Relaxed crystal structures

Mn4Co8AlSi3 (Pm-3m), relaxed in r2SCAN:
{"group": "Pm-3m", "cell": {"a": 5.601}, "sites": [["Al", "1a", 0, 0, 0], ["Si", "3c", 0, 0.5, 0.5], ["Mn", "1b", 0.5, 0.5, 0.5], ["Mn", "3d", 0.5, 0, 0], ["Co", "8g", 0.2539, 0.2539, 0.2539]]}

Mn3Fe4Co8Ga (Pm-3m), relaxed in r2SCAN:
{"group": "Pm-3m", "cell": {"a": 5.685}, "sites": [["Ga", "1a", 0, 0, 0], ["Mn", "3c", 0, 0.5, 0.5], ["Fe", "1b", 0.5, 0.5, 0.5], ["Fe", "3d", 0.5, 0, 0], ["Co", "8g", 0.251, 0.251, 0.251]]}

Mn3Fe4Co8Ni (Pm-3m), relaxed in r2SCAN:
{"group": "Pm-3m", "cell": {"a": 5.678}, "sites": [["Ni", "1a", 0, 0, 0], ["Mn", "3c", 0, 0.5, 0.5], ["Fe", "1b", 0.5, 0.5, 0.5], ["Fe", "3d", 0.5, 0, 0], ["Co", "8g", 0.2474, 0.2474, 0.2474]]}

Mn3Fe4Co8Zn (Pm-3m), relaxed in r2SCAN:
{"group": "Pm-3m", "cell": {"a": 5.69}, "sites": [["Zn", "1a", 0, 0, 0], ["Mn", "3c", 0, 0.5, 0.5], ["Fe", "1b", 0.5, 0.5, 0.5], ["Fe", "3d", 0.5, 0, 0], ["Co", "8g", 0.2507, 0.2507, 0.2507]]}

Mn4Fe3Co8Ge (Pm-3m), relaxed in r2SCAN:
{"group": "Pm-3m", "cell": {"a": 5.688}, "sites": [["Ge", "1a", 0, 0, 0], ["Fe", "3c", 0, 0.5, 0.5], ["Mn", "1b", 0.5, 0.5, 0.5], ["Mn", "3d", 0.5, 0, 0], ["Co", "8g", 0.2522, 0.2522, 0.2522]]}

Mn4Fe3Co8Al (Pm-3m), relaxed in r2SCAN:
{"group": "Pm-3m", "cell": {"a": 5.68}, "sites": [["Al", "1a", 0, 0, 0], ["Fe", "3c", 0, 0.5, 0.5], ["Mn", "1b", 0.5, 0.5, 0.5], ["Mn", "3d", 0.5, 0, 0], ["Co", "8g", 0.2529, 0.2529, 0.2529]]}

Mn3Fe4Co8Ge (Pm-3m), relaxed in r2SCAN:
{"group": "Pm-3m", "cell": {"a": 5.692}, "sites": [["Ge", "1a", 0, 0, 0], ["Mn", "3c", 0, 0.5, 0.5], ["Fe", "1b", 0.5, 0.5, 0.5], ["Fe", "3d", 0.5, 0, 0], ["Co", "8g", 0.2498, 0.2498, 0.2498]]}

Mn3Fe4Co8Ga (P4/mmm), relaxed in r2SCAN:
{"group": "P4/mmm", "cell": {"a": 5.676, "c": 5.715}, "sites": [["Ga", "1a", 0, 0, 0], ["Mn", "1c", 0.5, 0.5, 0], ["Mn", "2f", 0, 0.5, 0], ["Fe", "1b", 0, 0, 0.5], ["Fe", "1d", 0.5, 0.5, 0.5], ["Fe", "2e", 0, 0.5, 0.5], ["Co", "8r", 0.251, 0.251, 0.2599]]}
